Relaxed surfaces of WNiPt (C2/c)

Miller indices refer to the conventional cell with roughly a = 9.0 Å, b = 8.0 Å, c = 4.7 Å, beta = 100.8°. A slab's termination, or an adsorbate's site, needn't be the most stable one. Unless it was free, the lattice is the bulk crystal's, which may come from another functional.

A (10-1) slab with O added as an adsorbate (16 Ni, 1 O, 16 Pt and 16 W atoms), relaxed in RPBE with the first 24 atoms held:
49
Lattice="8.0536 0 0 0 9.538 0 0 0 21.55" pbc="T T F"
Pt 3.331 2.114 6.074
Pt 0.696 6.883 6.074
Pt 7.339 4.365 6.157
Pt 4.742 9.134 6.157
Ni 0.648 2.011 6.293
W 6.101 2.003 6.26
W 2.049 4.447 6.285
Ni 4.637 4.539 6.261
Ni 3.379 6.78 6.293
W 5.98 6.772 6.26
W 1.978 9.216 6.285
Ni 7.444 9.308 6.261
W 2 2.833 8.325
W 2.027 7.602 8.325
Ni 0.675 0.53 8.385
W 6.107 0.503 8.36
Pt 4.771 2.902 8.353
Ni 3.351 5.299 8.385
W 5.973 5.272 8.36
Pt 7.31 7.671 8.353
Pt 3.332 0.397 8.474
Ni 7.437 2.78 8.457
Pt 0.695 5.166 8.474
Ni 4.643 7.549 8.457
Ni 7.439 1.303 10.581
Pt 3.33 3.694 10.568
Ni 4.643 6.095 10.578
Pt 0.708 8.447 10.554
W 5.985 8.355 10.632
Pt 4.775 1.173 10.69
W 2.004 1.251 10.707
Ni 0.674 3.561 10.673
W 6.107 3.606 10.674
W 2.029 6.026 10.747
Pt 7.292 5.992 10.727
Ni 3.363 8.317 10.656
Ni 4.685 9.011 12.742
W 2.076 9.15 12.729
Ni 0.661 2.046 12.752
W 6.122 2.072 12.751
Ni 7.447 4.317 12.789
W 1.988 4.368 12.764
Ni 3.382 6.816 12.769
Pt 7.352 9.219 12.812
Pt 4.752 4.469 12.879
Pt 3.347 1.937 12.963
Pt 0.731 6.715 13.001
W 6.012 6.786 13.305
O 5.958 6.88 15.013

A (10-1) slab with O added as an adsorbate (16 Ni, 1 O, 16 Pt and 16 W atoms), relaxed in RPBE with the first 24 atoms held:
49
Lattice="8.0536 0 0 0 9.538 0 0 0 21.55" pbc="T T F"
Pt 3.331 2.114 6.074
Pt 0.696 6.883 6.074
Pt 7.339 4.365 6.157
Pt 4.742 9.134 6.157
Ni 0.648 2.011 6.293
W 6.101 2.003 6.26
W 2.049 4.447 6.285
Ni 4.637 4.539 6.261
Ni 3.379 6.78 6.293
W 5.98 6.772 6.26
W 1.978 9.216 6.285
Ni 7.444 9.308 6.261
W 2 2.833 8.325
W 2.027 7.602 8.325
Ni 0.675 0.53 8.385
W 6.107 0.503 8.36
Pt 4.771 2.902 8.353
Ni 3.351 5.299 8.385
W 5.973 5.272 8.36
Pt 7.31 7.671 8.353
Pt 3.332 0.397 8.474
Ni 7.437 2.78 8.457
Pt 0.695 5.166 8.474
Ni 4.643 7.549 8.457
Ni 7.432 1.301 10.588
Pt 3.327 3.686 10.57
Ni 4.644 6.083 10.616
Pt 0.697 8.438 10.565
Pt 4.767 1.13 10.727
W 1.998 1.247 10.711
Ni 0.67 3.554 10.666
W 6.104 3.582 10.673
Pt 7.32 5.948 10.675
Ni 3.353 8.322 10.68
W 5.976 8.321 10.689
W 2.028 6.024 10.753
Ni 0.642 2.089 12.758
W 6.1 2.097 12.775
Ni 7.432 4.341 12.781
W 1.955 4.403 12.771
Ni 3.334 6.802 12.79
W 2.007 9.226 12.751
Pt 7.39 9.292 12.847
Pt 4.746 4.451 12.873
W 5.986 6.85 12.918
Ni 4.642 9.163 12.874
Pt 3.311 1.987 12.974
Pt 0.667 6.74 13.003
O 4.787 7.621 14.11

A (10-1) slab (16 Ni, 16 Pt and 16 W atoms), relaxed in RPBE with the first 24 atoms held:
48
Lattice="8.0536 0 0 0 9.538 0 0 0 21.55" pbc="T T F"
Pt 3.331 2.114 6.074
Pt 0.696 6.883 6.074
Pt 7.339 4.365 6.157
Pt 4.742 9.134 6.157
Ni 0.648 2.011 6.293
W 6.101 2.003 6.26
W 2.049 4.447 6.285
Ni 4.637 4.539 6.261
Ni 3.379 6.78 6.293
W 5.98 6.772 6.26
W 1.978 9.216 6.285
Ni 7.444 9.308 6.261
W 2 2.833 8.325
W 2.027 7.602 8.325
Ni 0.675 0.53 8.385
W 6.107 0.503 8.36
Pt 4.771 2.902 8.353
Ni 3.351 5.299 8.385
W 5.973 5.272 8.36
Pt 7.31 7.671 8.353
Pt 3.332 0.397 8.474
Ni 7.437 2.78 8.457
Pt 0.695 5.166 8.474
Ni 4.643 7.549 8.457
Ni 7.438 1.297 10.591
Pt 3.333 3.68 10.577
Ni 4.642 6.067 10.591
Pt 0.694 8.448 10.578
W 2 1.243 10.724
Pt 4.771 1.174 10.698
Ni 0.676 3.547 10.667
W 6.108 3.572 10.688
Pt 7.31 5.943 10.697
W 2.028 6.011 10.724
Ni 3.351 8.315 10.666
W 5.972 8.342 10.69
Ni 0.649 2.067 12.757
W 6.101 2.078 12.792
Ni 7.445 4.308 12.789
W 1.977 4.401 12.767
Ni 3.376 6.838 12.756
W 5.979 6.847 12.791
Ni 4.635 9.078 12.789
W 2.048 9.173 12.767
Pt 4.742 4.484 12.892
Pt 7.336 9.253 12.892
Pt 3.332 1.964 12.976
Pt 0.694 6.733 12.975

A (100) slab (8 Ni, 8 Pt and 8 W atoms), relaxed in RPBE:
24
Lattice="4.7619 0 0 0 8.0536 0 0 0 21.6107" pbc="T T F"
Pt 0.328 3.246 7.361
Pt 2.709 4.808 7.361
Ni 0.378 0.578 7.585
W 2.742 1.945 7.559
W 0.361 6.108 7.559
Ni 2.759 7.476 7.585
W 4.341 1.95 9.609
W 1.96 6.103 9.609
Ni 1.945 0.652 9.652
Ni 4.326 7.401 9.652
Pt 1.97 3.307 9.756
Pt 4.351 4.746 9.756
Pt 3.539 0.719 11.854
Pt 1.158 7.334 11.854
W 1.167 2.077 12.002
Ni 3.563 3.375 11.959
Ni 1.182 4.679 11.959
W 3.548 5.977 12.002
Ni 0.369 3.449 14.025
Ni 2.75 4.605 14.025
W 2.767 2.081 14.052
W 0.386 5.972 14.052
Pt 0.418 0.781 14.25
Pt 2.799 7.273 14.25

A (100) slab with O added as an adsorbate (16 Ni, 1 O, 16 Pt and 16 W atoms), relaxed in RPBE with the first 24 atoms held:
49
Lattice="4.7619 8.0536 0 -4.7619 8.0536 0 0 0 21.6107" pbc="T T F"
Pt 0.328 3.246 6.111
Pt -2.052 4.808 6.111
Pt 2.709 4.808 6.111
Pt 0.328 11.299 6.111
W 0.361 6.108 6.309
Ni -2.003 7.476 6.335
Ni 2.759 7.476 6.335
Ni -4.384 8.632 6.335
Ni 0.378 8.632 6.335
W -2.02 9.999 6.309
W 2.742 9.999 6.309
W 0.361 14.162 6.309
W -0.421 1.95 8.359
W -2.802 6.103 8.359
W 1.96 6.103 8.359
Ni -0.436 7.401 8.402
Ni 4.326 7.401 8.402
Ni -2.816 8.706 8.402
Ni 1.945 8.706 8.402
W -0.421 10.004 8.359
Pt -0.411 4.746 8.506
Pt -2.792 11.361 8.506
Pt 1.97 11.361 8.506
Pt -0.411 12.8 8.506
Pt -3.604 7.322 10.599
Pt 1.146 7.331 10.603
Pt -1.258 8.781 10.612
Pt 3.532 8.765 10.594
W 1.156 2.066 10.694
Ni -1.194 3.362 10.691
Ni 1.186 4.677 10.699
W 1.142 10.117 10.738
Ni -1.228 11.426 10.726
Ni 1.173 12.717 10.704
W -1.221 5.98 10.759
W -1.224 14.007 10.759
Ni 0.398 3.409 12.714
Ni -1.984 4.59 12.767
W 0.405 5.96 12.784
W 2.772 10.112 12.771
Ni 0.39 11.479 12.774
Ni -1.989 12.666 12.787
W 0.418 14.003 12.783
Pt -4.305 8.812 12.926
Pt -1.944 7.252 13.033
Pt 2.821 7.262 12.997
Pt 0.429 8.816 12.995
W -1.935 10.098 13.308
O -2.008 10.368 14.996

A (100) slab with O added as an adsorbate (16 Ni, 1 O, 16 Pt and 16 W atoms), relaxed in RPBE with the first 24 atoms held:
49
Lattice="4.7619 8.0536 0 -4.7619 8.0536 0 0 0 21.6107" pbc="T T F"
Pt 0.328 3.246 6.111
Pt -2.052 4.808 6.111
Pt 2.709 4.808 6.111
Pt 0.328 11.299 6.111
W 0.361 6.108 6.309
Ni -2.003 7.476 6.335
Ni 2.759 7.476 6.335
Ni -4.384 8.632 6.335
Ni 0.378 8.632 6.335
W -2.02 9.999 6.309
W 2.742 9.999 6.309
W 0.361 14.162 6.309
W -0.421 1.95 8.359
W -2.802 6.103 8.359
W 1.96 6.103 8.359
Ni -0.436 7.401 8.402
Ni 4.326 7.401 8.402
Ni -2.816 8.706 8.402
Ni 1.945 8.706 8.402
W -0.421 10.004 8.359
Pt -0.411 4.746 8.506
Pt -2.792 11.361 8.506
Pt 1.97 11.361 8.506
Pt -0.411 12.8 8.506
Pt -3.6 7.347 10.578
Pt 1.159 7.329 10.6
Pt -1.213 8.775 10.606
Pt 3.552 8.773 10.59
Ni -1.194 3.377 10.698
Ni 1.232 4.68 10.74
W -1.217 5.985 10.742
Ni -1.199 11.433 10.735
Ni 1.168 12.74 10.741
W -1.19 14.039 10.736
W 1.173 2.071 10.755
W 1.172 10.139 10.762
Ni 0.379 3.429 12.777
Ni -1.948 4.612 12.761
W 0.369 5.974 12.791
W -2.033 10.083 12.801
W 2.784 10.13 12.785
Ni 0.458 11.454 12.796
Ni 2.708 4.605 12.855
Pt 2.771 7.344 12.932
W 0.369 14.037 12.946
Pt 0.416 0.758 13.035
Pt -1.988 7.266 13.009
Pt 0.393 8.813 12.996
O -0.342 12.818 14.127

A (100) slab with O added as an adsorbate (16 Ni, 1 O, 16 Pt and 16 W atoms), relaxed in RPBE with the first 24 atoms held:
49
Lattice="4.7619 8.0536 0 -4.7619 8.0536 0 0 0 21.6107" pbc="T T F"
Pt 0.328 3.246 6.111
Pt -2.052 4.808 6.111
Pt 2.709 4.808 6.111
Pt 0.328 11.299 6.111
W 0.361 6.108 6.309
Ni -2.003 7.476 6.335
Ni 2.759 7.476 6.335
Ni -4.384 8.632 6.335
Ni 0.378 8.632 6.335
W -2.02 9.999 6.309
W 2.742 9.999 6.309
W 0.361 14.162 6.309
W -0.421 1.95 8.359
W -2.802 6.103 8.359
W 1.96 6.103 8.359
Ni -0.436 7.401 8.402
Ni 4.326 7.401 8.402
Ni -2.816 8.706 8.402
Ni 1.945 8.706 8.402
W -0.421 10.004 8.359
Pt -0.411 4.746 8.506
Pt -2.792 11.361 8.506
Pt 1.97 11.361 8.506
Pt -0.411 12.8 8.506
Pt -3.599 7.335 10.597
Pt 1.159 7.333 10.603
Pt -1.238 8.763 10.585
Pt 3.535 8.769 10.601
W 1.16 2.08 10.72
Ni -1.202 3.371 10.689
Ni 1.183 4.679 10.711
W 1.147 10.119 10.732
Ni 1.172 12.734 10.69
W -1.213 5.981 10.758
Ni -1.23 11.42 10.763
W -1.218 14.01 10.779
Ni 0.279 3.443 12.721
Ni -2.009 4.622 12.764
W 0.383 5.998 12.79
W 2.768 10.129 12.776
Ni 0.457 11.495 12.75
Ni -1.968 12.685 12.823
W 0.432 14.044 12.784
Pt 0.444 0.76 12.944
Pt 2.81 7.289 13.004
Pt 0.422 8.83 13.002
W -1.941 10.097 13.031
Pt -1.942 7.28 13.052
O -2.16 11.246 14.369

A (100) slab (16 Ni, 16 Pt and 16 W atoms), relaxed in RPBE with the first 24 atoms held:
48
Lattice="4.7619 8.0536 0 -4.7619 8.0536 0 0 0 21.6107" pbc="T T F"
Pt 0.328 3.246 6.111
Pt -2.052 4.808 6.111
Pt 2.709 4.808 6.111
Pt 0.328 11.299 6.111
W 0.361 6.108 6.309
Ni -2.003 7.476 6.335
Ni 2.759 7.476 6.335
Ni -4.384 8.632 6.335
Ni 0.378 8.632 6.335
W -2.02 9.999 6.309
W 2.742 9.999 6.309
W 0.361 14.162 6.309
W -0.421 1.95 8.359
W -2.802 6.103 8.359
W 1.96 6.103 8.359
Ni -0.436 7.401 8.402
Ni 4.326 7.401 8.402
Ni -2.816 8.706 8.402
Ni 1.945 8.706 8.402
W -0.421 10.004 8.359
Pt -0.411 4.746 8.506
Pt -2.792 11.361 8.506
Pt 1.97 11.361 8.506
Pt -0.411 12.8 8.506
Pt -3.599 7.334 10.607
Pt 1.162 7.335 10.606
Pt -1.219 8.772 10.604
Pt 3.543 8.772 10.605
Ni -1.195 3.375 10.709
Ni 1.186 4.679 10.709
Ni -1.195 11.427 10.709
Ni 1.185 12.732 10.709
W 1.173 2.077 10.752
W -1.208 5.976 10.752
W 1.173 10.13 10.752
W -1.208 14.03 10.752
Ni 0.37 3.45 12.772
Ni -2.01 4.604 12.773
W 0.391 5.974 12.804
W -1.991 10.134 12.804
W 2.771 10.134 12.804
Ni 0.372 11.503 12.774
Ni -2.011 12.658 12.773
W 0.391 14.027 12.803
Pt 0.422 0.782 13.001
Pt -1.959 7.272 13
Pt 2.803 7.271 13.001
Pt 0.421 8.835 13.001
